Relaxed structures: Fm-3m Al(100) on P-43m Cu3TaS4(100)

8 cells of Al(100) on 2 of Cu3TaS4(100), with [010] along [011]; the film is strained by −3.1% and −3.1% in the plane and +3.6% along its normal. The learned potential PET-MAD placed the film on the substrate, for up to three pairs of terminations. DFT then relaxed up to 6 Å on each side of the interface, with the rest of the substrate held and the rest of the film rigid, and the same atoms of each slab alone.

The interface (Al48Cu24S32Ta8), relaxed in r2SCAN+rVV10:
112
Lattice="5.4481 5.4481 0 -5.4481 5.4481 0 0 0 48" pbc="T T F"
Cu 2.723 2.725 7.375
S 1.382 1.383 8.538
S -1.34 4.108 8.533
S 1.344 6.791 8.53
S -1.38 9.514 8.536
Ta -2.722 2.724 9.717
Ta 2.726 2.725 9.908
Cu 0.003 2.796 9.868
Cu 2.644 5.447 9.868
Cu -2.652 5.451 9.866
Cu 0 8.092 9.869
S 4.034 6.858 11.111
S 1.412 9.481 11.113
S 1.392 4.053 11.227
S -1.396 6.84 11.228
Cu 2.724 8.171 12.52
Cu 2.723 2.724 12.598
S 1.391 1.391 13.946
S -1.391 4.057 13.946
S 4.057 4.057 13.946
S 1.391 6.839 13.946
Ta -2.724 2.724 15.279
Cu 0 2.724 15.279
Ta 2.724 2.724 15.279
Cu -2.724 5.448 15.279
Cu 2.724 5.448 15.279
Cu 0 8.172 15.279
S -1.391 1.391 16.613
S -4.057 4.057 16.613
S 1.391 4.057 16.613
S -1.391 6.839 16.613
Cu -2.724 2.724 18.003
Cu 2.724 2.724 18.003
S 1.391 1.391 19.394
S -1.391 4.057 19.394
S 4.057 4.057 19.394
S 1.391 6.839 19.394
Ta -2.724 2.724 20.727
Cu 0 2.724 20.727
Ta 2.724 2.724 20.727
Cu -2.724 5.448 20.727
Cu 2.724 5.448 20.727
Cu 0 8.172 20.727
S -1.391 1.391 22.061
S -4.057 4.057 22.061
S 1.391 4.057 22.061
S -1.391 6.839 22.061
Cu -2.723 2.725 23.404
Cu 2.725 2.726 23.462
S 1.409 1.41 24.841
S 4.043 4.042 24.84
S -1.38 4.068 24.752
S 1.384 6.831 24.753
Ta -2.722 2.727 26.068
Cu 0.005 2.776 26.097
Cu 2.679 5.447 26.097
Cu -2.674 5.454 26.097
Cu -0.002 8.125 26.097
Ta 2.726 2.726 26.222
S -1.387 1.392 27.384
S -4.058 4.062 27.383
S 1.341 4.112 27.44
S -1.337 6.789 27.44
Cu -2.724 2.728 28.848
Al 1.411 4.04 30.223
Al -1.413 6.864 30.224
Al 1.319 1.324 30.435
Al -1.313 4.139 30.426
Al 4.128 4.132 30.435
Al 1.312 6.765 30.426
Al -1.377 1.38 30.456
Al -4.072 4.076 30.455
Al 2.723 2.728 32.416
Al -0.001 0.004 32.537
Al -2.725 2.728 32.528
Al 0.008 2.741 32.465
Al 2.71 5.443 32.465
Al -2.712 5.461 32.465
Al -0.001 5.452 32.469
Al -0.01 8.163 32.465
Al -1.359 1.361 34.535
Al -4.092 4.095 34.535
Al 1.358 4.093 34.52
Al -1.36 6.811 34.52
Al 1.371 1.376 34.559
Al -1.36 4.093 34.554
Al 4.075 4.08 34.559
Al 1.358 6.811 34.554
Al -0.001 0.004 36.617
Al -2.725 2.728 36.617
Al -0.001 2.728 36.617
Al 2.723 2.728 36.617
Al -2.725 5.452 36.617
Al -0.001 5.452 36.617
Al 2.723 5.452 36.617
Al -0.001 8.177 36.617
Al -1.365 1.365 38.688
Al 1.359 1.365 38.688
Al -4.089 4.089 38.688
Al -1.365 4.089 38.688
Al 1.359 4.089 38.688
Al 4.083 4.089 38.688
Al -1.365 6.813 38.688
Al 1.359 6.813 38.688
Al -0.003 0.002 40.765
Al -2.727 2.726 40.765
Al -0.002 2.726 40.765
Al 2.721 2.726 40.765
Al -2.726 5.45 40.765
Al -0.002 5.45 40.765
Al 2.722 5.45 40.765
Al -0.002 8.174 40.765

The strained slab of Fm-3m Al(100) alone (Al48), relaxed in r2SCAN+rVV10:
48
Lattice="5.4481 5.4481 0 -5.4481 5.4481 0 0 0 24" pbc="T T F"
Al -1.364 1.368 6.691
Al 1.36 1.368 6.691
Al -4.089 4.092 6.691
Al -1.365 4.092 6.691
Al 1.359 4.092 6.691
Al 4.083 4.092 6.691
Al -1.364 6.816 6.691
Al 1.36 6.816 6.691
Al -0.002 0.006 8.812
Al -2.726 2.73 8.812
Al -0.002 2.73 8.812
Al 2.722 2.73 8.812
Al -2.726 5.454 8.812
Al -0.002 5.454 8.812
Al 2.722 5.454 8.812
Al -0.002 8.178 8.812
Al -1.364 1.368 10.932
Al 1.36 1.368 10.932
Al -4.088 4.092 10.932
Al -1.364 4.092 10.932
Al 1.36 4.092 10.932
Al 4.084 4.092 10.932
Al -1.364 6.816 10.932
Al 1.36 6.816 10.932
Al -0.001 0.006 13.027
Al -2.726 2.73 13.027
Al -0.001 2.73 13.027
Al 2.723 2.73 13.027
Al -2.726 5.454 13.027
Al -0.001 5.454 13.027
Al 2.723 5.454 13.027
Al -0.001 8.178 13.027
Al -1.366 1.366 15.098
Al 1.358 1.366 15.098
Al -4.09 4.09 15.098
Al -1.366 4.09 15.098
Al 1.358 4.09 15.098
Al 4.082 4.09 15.098
Al -1.366 6.814 15.098
Al 1.358 6.814 15.098
Al -0.003 0.003 17.175
Al -2.727 2.727 17.175
Al -0.003 2.727 17.175
Al 2.721 2.727 17.175
Al -2.727 5.451 17.175
Al -0.003 5.451 17.175
Al 2.721 5.451 17.175
Al -0.003 8.175 17.175
